Relaxed structures from a DFT study of these cases:
- an O vacancy with added 2 F near the interface of amorphous Al2O3 on amorphous InGaZnO4
- an O vacancy near the interface of amorphous Al2O3 on amorphous InGaZnO4

They can include metastable forms and reference structures, such as a clean host or a free molecule. Learned potentials proposed many of the starting structures, and made any amorphous part.

A periodic cell (Al52F2Ga20In20O157Zn20), relaxed in r2SCAN:
271
Lattice="11 0 0 0 11 0 0 0 25.6374" pbc="T T T"
O 7.582 9.479 0.224
O 0.289 9.918 0.242
Ga 8.307 3.754 0.307
In 2.581 3.955 0.486
Zn 6.952 0.25 0.677
Zn 3.565 0.542 0.689
O 5.72 7.189 0.665
Ga 5.704 5.302 1.073
O 8.977 5.332 1.087
In 3.592 7.516 1.079
O 1.401 7.72 1.134
In 9.42 9.09 1.053
O 5.857 3.233 1.169
In 10.955 6.148 1.17
O 3.849 5.388 1.317
O 3.09 2.211 1.635
O 9.095 2.668 1.603
Zn 10.998 2.899 1.635
O 3.355 9.811 1.598
O 0.419 0.976 1.74
Zn 1.477 9.641 1.839
O 0.935 4.479 2.177
O 5.828 0.288 2.344
O 9.64 7.545 2.543
O 8.8 10.605 2.458
Ga 5.808 2.119 2.564
O 6.405 5.56 2.865
Zn 8.45 5.815 2.942
Ga 10.373 0.31 3.08
O 4.308 7.7 3.092
Ga 2.85 2.034 3.429
Zn 8.86 2.887 3.502
O 0.396 9.728 3.483
In 4.289 9.882 3.489
O 1.054 6.729 3.703
O 7.17 2.096 3.811
O 4.603 2.694 3.873
Zn 4.989 4.702 3.963
Ga 1.339 4.885 3.964
Ga 10.73 7.984 3.981
O 2.92 0.368 4.148
In 7.393 10.924 4.126
O 9.357 4.564 4.248
Zn 2.877 7.129 4.267
In 6.044 7.325 4.298
O 1.636 3.015 4.352
O 6.046 9.389 4.449
O 10.104 1.472 4.478
O 3.207 5.198 4.556
O 7.934 6.911 5.029
Zn 1.606 10.193 5
O 2.961 8.84 5.129
Ga 5.72 2.427 5.484
O 6.172 4.237 5.524
O 8.768 10.066 5.494
Zn 0.114 2.965 5.637
O 10.671 8.139 5.785
O 6.59 0.896 5.918
O 0.843 4.92 5.883
In 8.289 4.997 5.961
O 5.053 6.833 6.123
In 2.782 4.061 6.365
In 9.774 0.558 6.49
O 4.12 2.333 6.54
In 8.678 8.252 6.624
O 0.829 10.765 6.682
Zn 0.295 6.536 6.75
In 3.857 8.283 6.945
Zn 2.704 0.933 7.04
O 9.701 2.653 6.993
O 1.476 2.543 7.151
Zn 5.652 5.388 7.341
O 4.186 10.403 7.258
O 9.413 6.304 7.388
O 1.749 7.672 7.617
In 6.366 10.831 7.653
O 7.427 4.443 7.786
O 7.029 8.828 7.826
Ga 0.8 9.284 7.828
O 3.997 4.508 8.019
O 8.428 0.417 8.14
In 8.096 2.567 8.489
Ga 4.385 2.7 8.487
O 6.07 1.893 8.564
O 10.108 9.032 8.571
In 0.235 3.072 8.773
Zn 8.537 5.522 9.019
O 3.3 1.193 9.051
O 4.17 8.357 9.056
Ga 3.866 10.271 9.136
O 5.911 6.104 9.239
O 1.955 9.845 9.215
O 10.902 1.122 9.449
O 9.444 3.831 9.629
Zn 2.225 7.641 9.638
In 6.257 8.135 9.651
O 5.63 10.445 9.881
Zn 1.598 0.545 10.039
O 1.702 3.862 9.989
In 9.334 10.95 10.012
Ga 9.975 7.891 10.088
O 8.29 7.076 10.202
O 4.548 3.349 10.338
Ga 4.687 5.213 10.26
O 0.45 6.871 10.322
Zn 6.074 1.448 10.49
O 8.05 1.552 10.544
O 3.2 6.296 10.705
Ga 2.882 2.96 11.169
O 9.752 9.354 11.262
F 2.644 8.741 11.448
In 1.202 5.295 11.564
O 2.128 1.368 11.651
In 9.19 2.85 11.718
Zn 7.535 6.248 11.933
O 5.729 8.466 11.932
O 5.443 5.839 11.982
Ga 4.199 7.311 11.967
O 5.363 1.325 12.215
O 10.951 3.686 12.245
Zn 5.418 10.408 12.244
O 8.107 4.517 12.387
O 2.86 4.19 12.506
O 10.096 1.062 12.697
F 3.65 10.374 12.931
Ga 0.922 1.234 13.023
O 8.246 7.743 13.131
Ga 9.796 8.898 13.062
Zn 4.363 4.783 13.443
O 0.527 8.234 13.403
Ga 2.288 9.151 13.36
O 3.332 7.488 13.521
O 0.68 5.584 13.631
Ga 5.988 2.046 13.729
O 7.837 2.2 13.807
Ga 6.659 8.389 13.784
Al 0.087 3.988 14.038
O 1.312 10.698 13.951
O 5.909 3.846 14.073
Al 7.79 4.078 14.069
O 6.411 10.175 14.055
O 1.008 2.501 14.31
O 9.456 9.896 14.541
Al 0.65 6.96 14.639
In 9.331 1.018 14.764
O 9.47 3.878 14.835
O 7.47 5.596 15.036
O 5.725 7.6 15.235
O 2.954 9.184 15.229
O 4.123 5.687 15.313
O 5.364 1.428 15.392
Al 3.622 7.512 15.356
O 10.193 7.219 15.582
O 1.971 6.738 15.741
Al 1.822 10.435 15.657
Al 6.23 10.899 15.662
O 3.088 3.372 15.831
Al 5.823 5.664 15.82
Al 9.796 8.962 16.009
Al 1.405 2.497 16.073
O 0.688 4.242 16.098
Al 2.46 5.023 16.082
Al 8.645 6.472 16.068
O 7.867 0.267 16.241
O 2.223 0.967 16.325
O 10.523 1.866 16.416
Al 4.607 2.728 16.426
O 8.181 8.229 16.365
O 0.37 9.691 16.442
Al 9.829 3.565 16.651
O 5.736 4.088 16.795
O 5.523 9.74 16.781
Al 6.503 8.204 16.943
O 8.072 2.792 17.22
O 8.928 5.128 17.206
O 3.967 7.653 17.303
O 6.648 6.376 17.37
Al 7.281 4.3 17.631
Al 7.909 1.139 17.777
Al 4.17 9.315 17.838
O 2.702 10.161 17.785
O 4.285 1.905 17.938
O 2.537 5.197 17.857
O 1.53 2.564 18.075
Al 0.956 9.576 18.139
Al 2.619 1.033 18.168
Al 2.732 6.866 18.337
O 10.312 3.498 18.495
O 6.487 0.528 18.648
Al 1.163 4.298 18.634
O 1.364 7.925 18.56
Al 10.885 1.794 18.699
O 6.751 8.494 18.718
O 10.197 9.086 18.672
O 9.32 0.825 18.785
O 0.845 0.211 18.876
O 0.121 5.731 18.906
Al 7.206 6.778 19.148
Al 9.46 5.028 19.222
O 7.469 4.718 19.341
O 8.941 6.811 19.342
Al 10.692 7.424 19.302
Al 5.112 1.501 19.482
O 4.558 9.342 19.633
Al 9.479 10.318 19.699
Al 6.383 9.965 19.791
O 3.326 0.893 19.922
O 3.461 6.741 19.95
O 1.891 4.242 20.346
O 5.951 6.381 20.347
O 0.443 1.929 20.489
O 5.985 2.792 20.461
O 7.982 10.182 20.53
Al 4.85 7.762 20.738
Al 0.971 0.207 20.754
Al 6.157 4.616 20.784
O 5.567 0.342 20.886
O 2.052 9.752 20.864
O 9.778 4.693 20.956
O 0.107 7.462 21.029
Al 3.75 10.459 20.955
Al 2.959 5.476 21.061
O 10.427 10.408 21.136
Al 1.321 3.01 21.49
O 6.206 8.763 21.472
O 4.388 4.574 21.638
Al 6.6 1.648 21.82
Al 0.069 5.77 21.829
Al 1.664 8.167 21.785
O 3.622 8.251 22.009
O 1.843 6.28 22.169
Al 7.59 9.607 22.151
O 8.266 2.334 22.254
O 7.19 4.852 22.302
Al 8.867 4.184 22.392
O 2.707 2.457 22.513
O 1.013 0.468 22.569
O 0.468 3.992 22.65
O 3.873 10.926 22.772
Al 4.157 3.373 22.919
Al 10.611 10.244 22.905
O 6.991 0.099 23.02
O 9.061 9.075 23.012
O 5.619 2.395 23.132
O 9.796 5.93 23.109
Al 2.487 0.859 23.325
O 0.768 8.853 23.289
O 5.031 6.438 23.616
Al 4.155 7.91 23.634
Al 6.586 5.759 23.708
Al 9.289 7.457 23.771
Al 5.355 10.826 23.751
Al 8.707 1.718 23.875
O 10.001 0.533 24.21
O 9.322 3.536 24.203
O 7.588 7.161 24.198
Al 0.104 3.95 24.336
O 5.369 9.121 24.259
O 4.073 3.486 24.686
O 2.841 8.051 24.771
O 2.163 0.543 24.985
Al 5.722 2.647 25.021
Al 1.057 8.394 25.02
O 6.707 4.609 25.095
O 5.205 0.813 25.235
O 7.509 1.954 25.186
O 1.002 5.163 25.219
O 10.274 7.665 25.241
Al 6.569 8.219 25.204
O 0.597 2.589 25.344
Al 0.454 0.754 25.508

A periodic cell (Al52F2Ga20In20O157Zn20), relaxed in r2SCAN:
271
Lattice="11 0 0 0 11 0 0 0 25.6374" pbc="T T T"
O 7.574 9.476 0.225
O 0.288 9.914 0.227
Ga 8.3 3.766 0.309
In 2.569 3.953 0.486
Zn 6.956 0.259 0.657
Zn 3.56 0.545 0.683
O 5.699 7.184 0.658
In 9.418 9.083 1.049
Ga 5.692 5.299 1.078
O 8.954 5.344 1.102
In 3.569 7.503 1.087
O 1.385 7.716 1.14
O 5.846 3.234 1.166
In 10.944 6.138 1.179
O 3.837 5.381 1.317
O 3.098 2.215 1.632
O 9.105 2.67 1.582
Zn 0.009 2.894 1.633
O 3.367 9.798 1.571
O 0.428 0.971 1.726
Zn 1.487 9.65 1.822
O 0.94 4.477 2.188
O 5.845 0.291 2.333
O 8.82 10.608 2.432
O 9.678 7.548 2.546
Ga 5.821 2.123 2.565
O 6.391 5.548 2.863
Zn 8.453 5.828 2.969
Ga 10.395 0.294 3.072
O 4.289 7.684 3.098
Ga 2.867 2.029 3.427
Zn 8.889 2.876 3.486
O 0.437 9.731 3.49
In 4.301 9.864 3.464
O 1.091 6.708 3.742
O 7.191 2.099 3.798
O 4.619 2.676 3.891
Zn 4.994 4.686 3.973
Ga 1.36 4.858 3.987
Ga 10.786 7.988 3.973
O 2.944 0.35 4.099
In 7.397 10.922 4.088
O 9.391 4.547 4.237
O 1.643 2.987 4.35
Zn 2.904 7.113 4.337
In 6.036 7.311 4.287
O 6.061 9.376 4.42
O 10.125 1.466 4.458
O 3.224 5.169 4.602
O 7.946 6.861 4.954
Zn 1.658 10.225 5.018
O 2.995 8.851 5.153
O 8.794 10.031 5.407
Ga 5.735 2.419 5.504
O 6.188 4.232 5.527
Zn 0.181 2.914 5.681
O 10.696 8.118 5.783
O 6.63 0.894 5.91
O 0.878 4.869 5.915
In 8.317 4.964 5.94
O 5.055 6.828 6.117
In 9.789 0.513 6.424
In 2.82 4.046 6.436
In 8.693 8.206 6.526
O 4.178 2.347 6.609
Zn 0.315 6.497 6.741
O 0.821 10.736 6.683
O 9.789 2.577 7.029
In 3.903 8.316 6.97
Zn 2.764 0.892 7.215
O 1.551 2.485 7.195
Zn 5.699 5.379 7.316
O 4.226 10.415 7.332
O 9.426 6.279 7.355
O 1.768 7.618 7.588
In 6.413 10.791 7.621
O 7.064 8.76 7.69
O 7.475 4.4 7.766
Ga 0.817 9.243 7.802
O 8.484 0.383 8.09
O 4.057 4.514 8.098
In 8.137 2.523 8.474
O 6.134 1.864 8.617
Ga 4.458 2.661 8.56
O 10.151 9.02 8.628
In 0.299 2.913 8.843
Zn 8.601 5.468 8.996
O 4.269 8.33 9.062
O 2.037 9.739 9.142
O 3.397 1.159 9.179
O 5.97 6.091 9.216
Ga 3.986 10.244 9.281
O 0.033 1.014 9.645
O 9.48 3.759 9.623
Zn 2.24 7.683 9.584
In 6.372 8.119 9.565
O 5.921 10.347 9.751
In 9.377 10.87 9.934
O 1.729 3.894 9.961
Ga 4.637 5.229 10.122
Ga 9.991 7.883 10.138
O 8.331 7.01 10.198
Zn 1.631 0.193 10.367
O 4.57 3.377 10.378
O 0.494 6.908 10.377
Zn 6.168 1.266 10.511
O 8.113 1.467 10.547
O 3.224 6.407 10.689
Ga 2.886 2.952 11.123
F 3.715 10.002 11.239
O 9.558 9.311 11.291
In 1.22 5.313 11.556
F 1.343 9.548 11.646
O 2.171 1.407 11.742
In 9.187 2.805 11.696
O 5.461 5.794 11.948
Zn 7.536 6.217 11.923
Ga 4.327 7.273 11.957
O 5.8 8.444 12.02
O 5.337 1.236 12.224
O 10.951 3.689 12.167
Zn 5.328 10.344 12.326
O 8.145 4.494 12.403
O 2.835 4.221 12.462
O 10.131 1.123 12.814
Ga 0.951 1.319 13.09
Ga 9.694 8.905 13.084
O 8.24 7.68 13.203
O 3.217 7.675 13.309
Zn 4.374 4.723 13.368
Ga 1.988 9.151 13.356
O 0.36 8.219 13.6
Ga 5.982 2.02 13.714
O 0.613 5.58 13.669
O 7.82 2.19 13.829
Ga 6.676 8.388 13.82
Al 10.992 3.984 13.916
O 5.896 3.82 14.045
O 1.459 10.816 14.018
Al 7.778 4.07 14.076
O 6.318 10.172 14.088
O 1.003 2.627 14.358
O 9.412 9.912 14.572
In 9.321 1.03 14.812
Al 0.527 6.899 14.751
O 9.471 3.884 14.851
O 7.436 5.593 15.035
O 3.017 9.244 15.12
O 4.099 5.736 15.199
O 5.667 7.622 15.221
Al 3.61 7.563 15.263
O 5.326 1.442 15.387
O 1.975 6.781 15.691
Al 1.917 10.464 15.733
Al 6.201 10.926 15.69
O 3.074 3.425 15.836
Al 5.785 5.689 15.791
O 10.141 7.191 15.766
Al 9.777 8.974 16.048
Al 1.385 2.553 16.118
Al 2.475 5.074 16.081
Al 8.536 6.496 16.149
O 7.838 0.276 16.257
O 2.247 1.041 16.338
O 8.106 8.286 16.325
O 10.519 1.888 16.433
Al 4.578 2.748 16.423
O 0.691 4.29 16.362
O 0.391 9.707 16.408
Al 9.818 3.582 16.679
O 5.693 4.129 16.776
O 5.486 9.771 16.796
Al 6.449 8.235 16.946
O 8.025 2.78 17.218
O 8.871 5.108 17.22
O 6.657 6.411 17.333
O 3.957 7.682 17.28
Al 7.239 4.283 17.632
O 2.676 10.172 17.692
Al 7.889 1.138 17.796
O 4.284 1.939 17.946
O 2.586 5.25 17.852
Al 4.149 9.333 17.851
O 1.516 2.567 18.115
Al 0.926 9.59 18.114
Al 2.611 1.071 18.177
Al 2.739 6.906 18.343
O 10.257 3.488 18.522
Al 1.122 4.344 18.494
O 1.354 7.95 18.548
O 10.159 9.092 18.61
O 6.466 0.525 18.656
Al 10.871 1.806 18.727
O 6.712 8.5 18.719
O 9.309 0.822 18.787
O 0.076 5.753 18.84
O 0.84 0.209 18.875
Al 7.174 6.785 19.149
Al 9.433 5.035 19.208
O 7.415 4.736 19.332
O 8.909 6.825 19.321
Al 10.668 7.429 19.269
Al 5.103 1.507 19.488
O 4.525 9.355 19.633
Al 9.461 10.309 19.69
Al 6.36 9.969 19.802
O 3.322 0.884 19.904
O 3.441 6.775 19.959
O 1.833 4.282 20.294
O 5.923 6.393 20.35
O 0.42 1.914 20.506
O 5.975 2.796 20.461
O 7.968 10.176 20.526
Al 0.952 0.197 20.76
Al 6.127 4.623 20.785
Al 4.827 7.771 20.754
O 5.552 0.349 20.891
O 9.751 4.714 20.942
O 2.041 9.753 20.855
Al 2.923 5.479 21.03
O 0.095 7.463 20.994
Al 3.734 10.462 20.966
O 10.416 10.38 21.123
Al 1.3 3.045 21.448
O 6.184 8.778 21.466
O 4.352 4.574 21.613
Al 6.586 1.656 21.827
Al 0.051 5.779 21.811
Al 1.647 8.167 21.776
O 3.606 8.274 22.018
O 1.825 6.289 22.156
Al 7.573 9.614 22.152
O 8.254 2.343 22.254
O 7.169 4.859 22.296
Al 8.852 4.201 22.386
O 2.678 2.468 22.484
O 0.997 0.442 22.573
O 0.449 4.006 22.632
O 3.856 10.944 22.77
Al 4.13 3.38 22.907
Al 10.594 10.233 22.903
O 6.97 0.102 23.017
O 9.041 9.077 23.011
O 5.6 2.412 23.124
O 9.776 5.941 23.091
Al 2.465 0.875 23.317
O 0.744 8.833 23.28
O 5.012 6.436 23.593
Al 4.136 7.908 23.64
Al 6.568 5.762 23.706
Al 9.271 7.459 23.772
Al 5.336 10.828 23.752
Al 8.707 1.735 23.875
O 9.988 0.535 24.204
O 9.313 3.55 24.198
O 7.569 7.164 24.196
Al 0.099 3.952 24.323
O 5.352 9.122 24.259
O 4.051 3.488 24.675
O 2.821 8.035 24.772
O 2.159 0.554 24.979
Al 5.709 2.657 25.014
Al 1.041 8.381 25.016
O 6.691 4.609 25.089
O 5.198 0.821 25.229
O 7.5 1.963 25.177
O 0.986 5.164 25.218
O 10.258 7.659 25.239
Al 6.554 8.223 25.209
O 0.591 2.589 25.329
Al 0.448 0.752 25.498

A periodic cell (Al52F2Ga20In20O157Zn20), relaxed in r2SCAN:
271
Lattice="11 0 0 0 11 0 0 0 25.6374" pbc="T T T"
O 7.579 9.479 0.224
O 0.289 9.918 0.235
Ga 8.302 3.771 0.316
In 2.573 3.955 0.493
Zn 6.958 0.26 0.661
Zn 3.561 0.543 0.683
O 5.704 7.188 0.661
Ga 5.696 5.303 1.083
O 8.961 5.348 1.106
In 3.573 7.507 1.087
O 1.389 7.719 1.138
In 9.421 9.084 1.055
O 5.854 3.234 1.171
In 10.95 6.142 1.18
O 3.841 5.385 1.317
O 3.104 2.213 1.632
O 9.107 2.672 1.586
Zn 0.01 2.896 1.641
O 3.37 9.797 1.571
O 0.43 0.974 1.734
Zn 1.491 9.649 1.829
O 0.947 4.478 2.186
O 5.847 0.291 2.333
O 8.826 10.608 2.44
O 9.684 7.549 2.548
Ga 5.825 2.121 2.569
O 6.396 5.548 2.867
Zn 8.459 5.829 2.976
Ga 10.399 0.293 3.082
O 4.296 7.683 3.098
Ga 2.873 2.026 3.428
Zn 8.892 2.873 3.493
O 0.442 9.73 3.494
In 4.308 9.861 3.465
O 1.097 6.706 3.739
O 7.195 2.095 3.801
O 4.623 2.675 3.895
Zn 5.002 4.685 3.981
Ga 1.364 4.856 3.987
Ga 10.792 7.986 3.977
O 2.949 0.347 4.097
In 7.406 10.921 4.099
O 9.394 4.545 4.241
O 1.644 2.983 4.345
Zn 2.91 7.11 4.337
In 6.044 7.311 4.293
O 6.069 9.375 4.419
O 10.126 1.464 4.468
O 3.228 5.165 4.602
O 7.955 6.86 4.96
Zn 1.665 10.222 5.021
O 3.001 8.846 5.154
O 8.803 10.031 5.418
Ga 5.739 2.414 5.51
O 6.195 4.227 5.534
Zn 0.185 2.909 5.682
O 10.705 8.113 5.787
O 6.638 0.892 5.916
O 0.881 4.863 5.911
In 8.323 4.962 5.947
O 5.058 6.82 6.117
In 9.794 0.511 6.442
In 2.824 4.041 6.435
In 8.703 8.206 6.539
O 4.18 2.341 6.61
Zn 0.32 6.489 6.744
O 0.828 10.732 6.684
O 9.791 2.579 7.038
In 3.907 8.308 6.972
Zn 2.768 0.883 7.211
O 1.555 2.482 7.194
Zn 5.702 5.372 7.322
O 4.236 10.406 7.33
O 9.433 6.274 7.359
O 1.773 7.605 7.587
In 6.419 10.79 7.629
O 7.066 8.756 7.691
O 7.483 4.398 7.774
Ga 0.819 9.232 7.796
O 8.486 0.383 8.106
O 4.056 4.507 8.101
In 8.14 2.526 8.492
O 6.133 1.866 8.624
Ga 4.454 2.654 8.567
O 10.151 9.012 8.62
In 0.299 2.912 8.839
Zn 8.611 5.465 9.004
O 4.277 8.322 9.063
O 2.044 9.723 9.133
O 3.397 1.143 9.17
O 5.969 6.083 9.218
Ga 3.991 10.231 9.279
O 0.038 1.005 9.622
O 9.493 3.764 9.639
Zn 2.232 7.668 9.586
In 6.377 8.111 9.565
O 5.923 10.344 9.757
O 1.71 3.894 9.978
In 9.377 10.884 9.958
Ga 4.629 5.226 10.12
Ga 9.989 7.883 10.133
O 8.327 7.011 10.197
Zn 1.641 0.191 10.339
O 4.554 3.375 10.384
O 0.484 6.897 10.377
Zn 6.171 1.266 10.516
O 8.114 1.488 10.553
O 3.221 6.401 10.688
Ga 2.874 2.96 11.14
F 3.711 9.983 11.239
O 9.547 9.308 11.288
In 1.176 5.293 11.573
F 1.332 9.547 11.628
O 2.169 1.398 11.723
In 9.198 2.813 11.722
O 5.457 5.792 11.95
Zn 7.536 6.222 11.926
Ga 4.323 7.271 11.949
O 5.8 8.439 12.021
O 5.323 1.231 12.221
O 10.959 3.659 12.249
Zn 5.325 10.339 12.321
O 8.132 4.498 12.4
O 2.82 4.222 12.482
O 10.113 1.069 12.786
Ga 0.93 1.294 13.052
Ga 9.691 8.92 13.084
O 8.242 7.686 13.209
O 3.217 7.68 13.304
Ga 1.991 9.15 13.335
Zn 4.375 4.723 13.362
O 0.581 5.602 13.648
O 0.356 8.237 13.598
Ga 5.975 2.014 13.708
O 7.813 2.179 13.804
Ga 6.673 8.388 13.817
Al 0.04 3.989 14.03
O 1.474 10.807 13.999
O 5.891 3.814 14.051
Al 7.771 4.063 14.07
O 6.314 10.171 14.088
O 0.993 2.547 14.354
O 9.409 9.921 14.578
Al 0.525 6.913 14.741
In 9.324 1.042 14.802
O 9.443 3.84 14.855
O 7.437 5.589 15.036
O 3.031 9.245 15.124
O 4.094 5.736 15.194
O 5.67 7.617 15.224
Al 3.607 7.563 15.258
O 5.325 1.441 15.386
O 1.973 6.788 15.68
Al 1.922 10.463 15.714
Al 6.201 10.926 15.688
O 3.077 3.424 15.826
Al 5.782 5.691 15.784
O 10.143 7.198 15.765
Al 9.781 8.98 16.046
Al 1.399 2.546 16.099
O 0.668 4.292 16.143
Al 2.452 5.07 16.054
Al 8.539 6.503 16.141
O 7.836 0.294 16.251
O 2.252 1.033 16.34
O 8.109 8.29 16.328
Al 4.583 2.753 16.416
O 0.398 9.709 16.401
O 10.522 1.886 16.473
Al 9.806 3.583 16.671
O 5.693 4.135 16.777
O 5.49 9.768 16.797
Al 6.453 8.234 16.945
O 8.028 2.797 17.235
O 8.883 5.12 17.219
O 6.663 6.408 17.335
O 3.954 7.671 17.282
Al 7.239 4.306 17.629
O 2.683 10.172 17.701
Al 7.885 1.149 17.793
O 2.527 5.241 17.832
Al 4.149 9.324 17.846
O 4.287 1.948 17.944
O 1.525 2.599 18.082
Al 0.935 9.597 18.105
Al 2.616 1.076 18.169
Al 2.726 6.896 18.333
O 10.289 3.515 18.504
O 1.353 7.955 18.547
Al 1.143 4.334 18.603
O 10.165 9.106 18.61
O 6.466 0.531 18.654
Al 10.869 1.807 18.67
O 6.711 8.501 18.72
O 9.305 0.832 18.784
O 0.848 0.225 18.853
O 0.094 5.757 18.874
Al 9.437 5.047 19.206
Al 7.18 6.789 19.151
O 7.425 4.748 19.333
O 8.918 6.835 19.317
Al 10.674 7.443 19.274
Al 5.106 1.518 19.484
O 4.524 9.357 19.632
Al 9.459 10.321 19.686
Al 6.358 9.973 19.799
O 3.319 0.899 19.902
O 3.439 6.761 19.948
O 1.861 4.269 20.327
O 5.925 6.397 20.35
O 0.43 1.934 20.471
O 5.98 2.804 20.462
O 7.968 10.18 20.523
Al 0.954 0.216 20.741
Al 4.825 7.776 20.744
Al 6.135 4.63 20.789
O 5.549 0.356 20.887
O 9.753 4.719 20.94
O 2.042 9.767 20.854
O 0.092 7.48 21.001
Al 3.736 10.477 20.958
Al 2.935 5.489 21.055
O 10.42 10.399 21.115
Al 1.297 3.028 21.471
O 6.182 8.783 21.463
O 4.362 4.581 21.627
Al 6.59 1.66 21.828
Al 0.045 5.791 21.813
Al 1.647 8.181 21.778
O 3.601 8.261 22.013
Al 7.573 9.617 22.149
O 1.817 6.294 22.159
O 8.258 2.347 22.257
O 7.175 4.864 22.299
Al 8.859 4.205 22.39
O 2.685 2.473 22.498
O 0.996 0.475 22.556
O 0.438 4.001 22.636
O 3.856 10.942 22.767
Al 4.138 3.384 22.917
Al 10.597 10.251 22.895
O 6.969 0.105 23.012
O 9.046 9.085 23.004
O 5.606 2.414 23.128
O 9.773 5.949 23.09
Al 2.466 0.874 23.317
O 0.752 8.859 23.281
O 5.015 6.439 23.599
Al 4.138 7.911 23.638
Al 6.572 5.766 23.711
Al 5.337 10.83 23.749
Al 9.271 7.469 23.771
Al 8.712 1.742 23.88
O 9.994 0.541 24.203
O 9.315 3.555 24.205
O 7.571 7.171 24.195
Al 0.101 3.95 24.331
O 5.354 9.124 24.257
O 4.059 3.49 24.683
O 2.823 8.041 24.769
O 2.157 0.548 24.977
Al 5.714 2.656 25.02
Al 1.043 8.392 25.017
O 6.697 4.614 25.095
O 5.198 0.821 25.228
O 7.503 1.962 25.18
O 0.991 5.164 25.219
O 10.264 7.665 25.235
Al 6.556 8.227 25.21
O 0.594 2.588 25.336
Al 0.45 0.753 25.506
